Relaxed surfaces of NbZn5 (P4/mmm)

Miller indices refer to the conventional cell with roughly a = 3.9 Å, c = 11.4 Å. A slab's termination, or an adsorbate's site, needn't be the most stable one. Unless it was free, the lattice is the bulk crystal's, which may come from another functional.

A (001) slab (2 Nb and 10 Zn atoms), relaxed in RPBE with the first 4 atoms held:
12
Lattice="3.9946 0 0 0 3.9946 0 0 0 24.6583" pbc="T T F"
Nb 0 0 11.349
Zn 1.997 1.997 11.306
Zn 1.997 0 13.302
Zn 0 1.997 13.302
Zn 0 0 7.526
Zn 1.997 1.997 7.45
Zn 1.997 0 9.396
Zn 0 1.997 9.396
Zn 1.997 1.997 15.215
Nb 0 0 15.309
Zn 1.997 0 17.125
Zn 0 1.997 17.125

A (001) slab with CO added as an adsorbate (1 C, 4 Nb, 1 O and 20 Zn atoms), relaxed in RPBE with the first 16 atoms held:
26
Lattice="3.9946 3.9946 0 -3.9946 3.9946 0 0 0 24.6583" pbc="T T F"
Zn 0 1.997 6.283
Zn -1.997 3.995 6.283
Zn 1.997 3.995 6.283
Zn 0 5.992 6.283
Nb 0 0 8.1
Nb 0 3.995 8.1
Zn -1.997 1.997 8.194
Zn 1.997 1.997 8.194
Zn 0 1.997 10.106
Zn -1.997 3.995 10.106
Zn 1.997 3.995 10.106
Zn 0 5.992 10.106
Nb 0 0 12.059
Zn -1.997 1.997 12.103
Zn 1.997 1.997 12.103
Nb 0 3.995 12.059
Zn 0.03 1.997 14.029
Zn -1.997 4.024 14.029
Zn 1.997 3.965 14.028
Zn -0.03 5.992 14.029
Zn 0 -0.001 15.833
Zn 0 3.994 15.833
Zn -1.997 1.997 15.933
Zn -1.997 5.991 16.038
C -1.997 5.991 18.081
O -1.997 5.99 19.232

A (001) slab with CO added as an adsorbate (1 C, 4 Nb, 1 O and 20 Zn atoms), relaxed in RPBE with the first 16 atoms held:
26
Lattice="3.9946 3.9946 0 -3.9946 3.9946 0 0 0 24.6583" pbc="T T F"
Zn -1.997 1.997 6.2
Zn 1.997 1.997 6.2
Zn 0 0 6.276
Zn 0 3.995 6.276
Zn 0 1.997 8.146
Zn -1.997 3.995 8.146
Zn 1.997 3.995 8.146
Zn 0 5.992 8.146
Nb 0 0 10.099
Zn -1.997 1.997 10.056
Zn 1.997 1.997 10.056
Nb 0 3.995 10.099
Zn 0 1.997 12.052
Zn -1.997 3.995 12.052
Zn 1.997 3.995 12.052
Zn 0 5.992 12.052
Zn -1.997 2.006 14.002
Nb -3.979 3.995 14.025
Nb -0.015 3.994 14.024
Zn -1.997 5.985 13.994
Zn 0.003 1.998 15.888
Zn 1.996 3.992 15.875
Zn -0.002 5.991 15.888
Zn -2.002 3.997 16.038
C -1.979 3.976 18.072
O -1.958 3.969 19.228
